Relaxed structures from a DFT study of interstitial N in BN (F-43m)

They can include metastable forms, forms that only their symmetry keeps from distorting, and reference structures, such as a clean host or a free molecule. Many lattices were held, and may come from another functional. Learned potentials proposed many of the starting structures, and made any amorphous part.

A supercell with the defect (48 B and 49 N atoms, charge -1), relaxed in HSE06:
97
Lattice="7.2196 -3.6098 3.6098 7.2196 -1.8049 -5.4147 0 9.0245 -1.8049" pbc="T T T"
N 8.129 4.52 -6.305
N 6.32 6.323 -6.311
B 7.219 -1.802 -5.415
B 7.219 1.811 -5.434
B 9.033 3.612 -5.416
B 7.202 5.414 -5.393
B 5.437 7.236 -5.395
N 6.313 4.415 -4.578
N 8.118 -0.888 -4.52
N 6.317 0.931 -4.546
N 9.927 0.905 -4.516
N 8.141 2.691 -4.527
N 9.932 4.514 -4.517
N 4.559 6.309 -4.475
B 7.218 0.056 -3.652
B 9.006 -1.799 -3.597
B 10.825 0.011 -3.609
B 5.404 1.811 -3.626
B 9.043 1.809 -3.614
B 12.638 1.806 -3.601
B 7.24 3.569 -3.627
B 10.84 3.61 -3.61
B 5.393 5.202 -3.625
B 9.006 5.405 -3.594
B 3.634 7.235 -3.586
N 6.326 -0.782 -2.785
N 8.088 -2.685 -2.675
N 11.725 -2.706 -2.709
N 9.928 -0.892 -2.709
N 13.537 -0.901 -2.707
N 4.494 0.927 -2.721
N 8.139 0.93 -2.722
N 11.741 0.9 -2.707
N 6.319 2.691 -2.712
N 9.972 2.686 -2.703
N 4.441 4.4 -2.712
N 8.2 4.402 -2.701
N 6.312 5.666 -2.685
N 2.725 6.325 -2.7
B 12.63 -3.606 -1.815
B 10.814 -1.813 -1.81
B 7.243 -1.583 -1.838
B 12.636 -0.033 -1.832
B 5.394 0.052 -1.822
B 9.062 0.052 -1.806
B 3.579 1.805 -1.809
B 7.23 1.808 -1.804
B 10.871 1.811 -1.788
B 1.801 3.61 -1.806
B 5.396 3.562 -1.787
B 9.072 3.564 -1.803
B 7.245 5.193 -1.77
B 3.631 5.409 -1.821
B 1.811 7.224 -1.794
N 11.734 -4.509 -0.902
N 9.91 -2.713 -0.907
N 6.311 -2.053 -0.919
N 11.715 -0.921 -0.917
N 4.437 -0.786 -0.892
N 8.193 -0.792 -0.912
N 2.667 0.925 -0.908
N 6.318 0.922 -0.899
N 9.958 0.923 -0.901
N 0.895 2.71 -0.913
N 4.496 2.684 -0.892
N 8.144 2.686 -0.889
N 2.716 4.514 -0.903
N 9.938 4.505 -0.901
N 4.545 6.335 -0.935
N 6.326 4.394 -0.824
B 10.819 -3.609 -0.003
B 8.987 -1.81 -0.021
B 5.389 -1.587 0.018
B 3.56 0.05 0.001
B 7.237 0.046 0.017
B 10.79 -0.044 -0.001
B 1.788 1.817 -0.01
B 5.406 1.802 0.015
B 9.048 1.811 0.009
B 3.609 3.611 0
B 7.222 3.559 0.042
B 5.433 5.405 -0.019
B 3.616 7.218 -0.012
N 8.079 -2.736 0.868
N 2.696 -0.89 0.911
N 9.889 -0.928 0.898
N 4.497 0.922 0.915
N 8.14 0.927 0.918
N 6.321 2.683 0.935
N 4.518 4.514 0.899
N 8.124 4.503 0.911
N 6.309 -0.802 0.969
B 9.004 -3.612 1.793
B 7.195 -1.801 1.783
B 5.412 0.034 1.832
B 7.224 1.807 1.825
N 6.316 -2.709 2.7

A supercell with the defect (48 B and 49 N atoms, charge -1), relaxed in PBEsol:
97
Lattice="7.2196 -3.6098 3.6098 7.2196 -1.8049 -5.4147 0 9.0245 -1.8049" pbc="T T T"
N 8.129 4.52 -6.304
N 6.32 6.323 -6.31
B 7.218 1.812 -5.435
B 9.033 3.612 -5.416
B 7.202 5.415 -5.393
B 5.437 7.237 -5.395
N 6.313 4.417 -4.578
N 8.118 -0.888 -4.52
N 6.317 0.932 -4.547
N 9.927 0.905 -4.516
N 8.141 2.692 -4.527
N 9.932 4.514 -4.517
N 4.561 6.31 -4.473
B 7.219 0.058 -3.654
B 9.006 -1.799 -3.597
B 10.825 0.011 -3.609
B 5.404 1.811 -3.626
B 9.044 1.81 -3.614
B 12.638 1.806 -3.602
B 7.24 3.571 -3.626
B 10.841 3.611 -3.61
B 5.389 5.203 -3.626
B 9.005 5.405 -3.594
B 3.635 7.235 -3.586
N 6.326 -0.78 -2.787
N 8.087 -2.685 -2.674
N 11.725 -2.706 -2.709
N 9.927 -0.891 -2.71
N 13.537 -0.901 -2.708
N 4.494 0.927 -2.721
N 8.14 0.931 -2.722
N 11.741 0.9 -2.707
N 6.319 2.692 -2.712
N 9.973 2.686 -2.703
N 4.439 4.398 -2.711
N 8.202 4.401 -2.701
N 6.31 5.664 -2.679
N 2.726 6.325 -2.699
B 12.631 -3.606 -1.815
B 10.813 -1.814 -1.81
B 7.248 -1.583 -1.844
B 12.635 -0.033 -1.833
B 5.394 0.051 -1.822
B 9.063 0.054 -1.807
B 3.579 1.805 -1.809
B 7.23 1.808 -1.804
B 10.872 1.812 -1.788
B 1.801 3.61 -1.806
B 5.396 3.562 -1.787
B 9.074 3.563 -1.802
B 7.25 5.193 -1.764
B 3.632 5.408 -1.821
B 1.811 7.224 -1.794
N 11.734 -4.509 -0.902
N 9.91 -2.713 -0.907
N 6.311 -2.051 -0.925
N 11.715 -0.921 -0.918
N 4.436 -0.785 -0.892
N 8.195 -0.791 -0.913
N 2.666 0.925 -0.908
N 6.318 0.921 -0.899
N 9.959 0.924 -0.901
N 0.895 2.71 -0.914
N 4.496 2.683 -0.892
N 8.145 2.686 -0.888
N 2.716 4.514 -0.903
N 9.938 4.505 -0.9
N 4.546 6.335 -0.936
N 6.326 4.391 -0.822
B 10.819 -3.609 -0.003
B 8.985 -1.811 -0.022
B 5.386 -1.588 0.019
B -0.001 0.003 0
B 7.237 0.044 0.017
B 10.788 -0.046 -0.002
B 3.558 0.051 0.002
B 1.787 1.818 -0.01
B 5.406 1.801 0.015
B 9.049 1.81 0.009
B 3.609 3.611 0
B 7.224 3.557 0.044
B 5.434 5.404 -0.02
B 3.616 7.219 -0.012
N 8.078 -2.737 0.867
N 2.696 -0.89 0.912
N 9.887 -0.93 0.897
N 4.496 0.921 0.915
N 8.14 0.926 0.918
N 6.321 2.682 0.936
N 4.518 4.514 0.898
N 8.124 4.503 0.911
N 6.31 -0.803 0.97
B 9.004 -3.612 1.793
B 7.194 -1.801 1.782
B 5.41 0.034 1.832
B 7.224 1.806 1.826
N 6.316 -2.709 2.7

A supercell with the defect (48 B and 49 N atoms, charge -1), relaxed in RPBE:
97
Lattice="7.2196 -3.6098 3.6098 7.2196 -1.8049 -5.4147 0 9.0245 -1.8049" pbc="T T T"
N 8.13 4.52 -6.305
N 6.32 6.323 -6.31
B 7.219 1.811 -5.435
B 9.033 3.612 -5.416
B 7.202 5.415 -5.393
B 5.437 7.237 -5.395
N 6.313 4.417 -4.579
N 8.118 -0.889 -4.52
N 6.317 0.932 -4.547
N 9.927 0.905 -4.516
N 8.142 2.692 -4.527
N 9.932 4.514 -4.517
N 4.56 6.31 -4.474
B 7.219 0.058 -3.654
B 9.006 -1.799 -3.597
B 10.825 0.011 -3.609
B 5.404 1.811 -3.626
B 9.044 1.81 -3.614
B 12.638 1.806 -3.601
B 7.24 3.571 -3.627
B 10.84 3.611 -3.61
B 5.39 5.203 -3.626
B 9.005 5.405 -3.595
B 3.634 7.235 -3.586
N 6.325 -0.78 -2.787
N 8.088 -2.685 -2.675
N 11.724 -2.706 -2.709
N 9.927 -0.892 -2.71
N 13.537 -0.901 -2.708
N 4.494 0.927 -2.722
N 8.14 0.93 -2.722
N 11.74 0.9 -2.707
N 6.319 2.692 -2.712
N 9.973 2.686 -2.703
N 4.438 4.399 -2.711
N 8.202 4.402 -2.701
N 6.31 5.662 -2.68
N 2.726 6.325 -2.699
B 12.63 -3.606 -1.815
B 10.813 -1.814 -1.81
B 7.248 -1.584 -1.844
B 12.635 -0.033 -1.833
B 5.394 0.051 -1.822
B 9.063 0.053 -1.807
B 3.579 1.805 -1.809
B 7.23 1.808 -1.804
B 10.872 1.812 -1.788
B 1.801 3.61 -1.806
B 5.396 3.562 -1.787
B 9.074 3.563 -1.802
B 7.249 5.194 -1.765
B 3.632 5.408 -1.821
B 1.811 7.224 -1.794
N 11.734 -4.509 -0.902
N 9.91 -2.713 -0.907
N 6.31 -2.049 -0.924
N 11.715 -0.921 -0.918
N 4.435 -0.786 -0.892
N 8.195 -0.792 -0.912
N 2.666 0.925 -0.908
N 6.318 0.921 -0.899
N 9.959 0.924 -0.901
N 0.895 2.71 -0.914
N 4.496 2.683 -0.892
N 8.145 2.686 -0.888
N 2.716 4.514 -0.903
N 9.938 4.505 -0.9
N 4.546 6.335 -0.936
N 6.326 4.392 -0.822
B 10.819 -3.609 -0.003
B 8.986 -1.811 -0.021
B 5.386 -1.589 0.019
B -0.001 0.003 0
B 7.237 0.044 0.017
B 10.788 -0.046 -0.001
B 3.558 0.051 0.002
B 1.788 1.818 -0.01
B 5.406 1.801 0.015
B 9.049 1.811 0.009
B 3.609 3.611 0
B 7.224 3.557 0.044
B 5.433 5.405 -0.019
B 3.616 7.218 -0.012
N 8.079 -2.736 0.868
N 2.696 -0.89 0.912
N 9.888 -0.93 0.898
N 4.496 0.921 0.915
N 8.141 0.926 0.918
N 6.321 2.682 0.936
N 4.518 4.514 0.898
N 8.125 4.503 0.911
N 6.31 -0.803 0.97
B 9.005 -3.612 1.793
B 7.195 -1.801 1.783
B 5.41 0.034 1.832
B 7.224 1.807 1.826
N 6.316 -2.709 2.7

A supercell with the defect (48 B and 49 N atoms, charge -1), relaxed in r2SCAN:
97
Lattice="7.2196 -3.6098 3.6098 7.2196 -1.8049 -5.4147 0 9.0245 -1.8049" pbc="T T T"
N 8.13 4.52 -6.305
N 6.32 6.323 -6.31
B 7.219 -1.803 -5.414
B 7.218 1.81 -5.435
B 9.034 3.612 -5.416
B 7.202 5.414 -5.393
B 5.437 7.236 -5.395
N 6.313 4.415 -4.579
N 8.118 -0.889 -4.52
N 6.317 0.931 -4.546
N 9.927 0.905 -4.516
N 8.141 2.691 -4.527
N 9.932 4.514 -4.517
N 4.559 6.31 -4.475
B 7.217 0.056 -3.652
B 9.007 -1.799 -3.597
B 10.825 0.01 -3.609
B 5.403 1.811 -3.626
B 9.043 1.808 -3.614
B 12.638 1.805 -3.601
B 7.24 3.568 -3.627
B 10.84 3.61 -3.61
B 5.395 5.202 -3.623
B 9.006 5.405 -3.594
B 3.634 7.235 -3.586
N 6.325 -0.781 -2.786
N 8.088 -2.685 -2.675
N 11.725 -2.706 -2.709
N 9.928 -0.892 -2.709
N 13.537 -0.901 -2.708
N 4.493 0.927 -2.721
N 8.14 0.93 -2.722
N 11.741 0.9 -2.707
N 6.319 2.691 -2.712
N 9.972 2.686 -2.703
N 4.44 4.4 -2.711
N 8.201 4.401 -2.701
N 6.312 5.665 -2.685
N 2.725 6.325 -2.7
B 12.63 -3.606 -1.815
B 10.814 -1.813 -1.81
B 7.243 -1.584 -1.838
B 12.637 -0.032 -1.832
B 5.393 0.053 -1.822
B 9.062 0.052 -1.805
B 3.579 1.805 -1.809
B 7.23 1.808 -1.804
B 10.87 1.812 -1.789
B 1.801 3.61 -1.806
B 5.396 3.561 -1.786
B 9.072 3.564 -1.804
B 7.245 5.194 -1.771
B 3.631 5.409 -1.821
B 1.811 7.225 -1.794
N 11.734 -4.509 -0.902
N 9.91 -2.713 -0.907
N 6.311 -2.051 -0.921
N 11.715 -0.921 -0.917
N 4.436 -0.786 -0.892
N 8.194 -0.792 -0.913
N 2.667 0.925 -0.908
N 6.318 0.922 -0.899
N 9.958 0.923 -0.901
N 0.895 2.71 -0.913
N 4.496 2.683 -0.892
N 8.145 2.686 -0.888
N 2.716 4.513 -0.903
N 9.938 4.505 -0.901
N 4.545 6.334 -0.935
N 6.327 4.393 -0.824
B 10.819 -3.609 -0.003
B 8.987 -1.81 -0.021
B 5.391 -1.588 0.016
B 3.56 0.049 0
B 7.238 0.046 0.017
B 10.791 -0.044 0
B 1.788 1.817 -0.01
B 5.406 1.802 0.015
B 9.048 1.811 0.009
B 3.609 3.61 0.001
B 7.222 3.559 0.043
B 5.434 5.404 -0.019
B 3.616 7.218 -0.011
N 8.079 -2.736 0.868
N 2.696 -0.89 0.912
N 9.889 -0.928 0.898
N 4.496 0.922 0.915
N 8.14 0.927 0.918
N 6.322 2.683 0.935
N 4.518 4.513 0.899
N 8.124 4.503 0.911
N 6.309 -0.802 0.97
B 9.004 -3.611 1.793
B 7.194 -1.801 1.783
B 5.412 0.034 1.831
B 7.224 1.807 1.825
N 6.316 -2.709 2.7
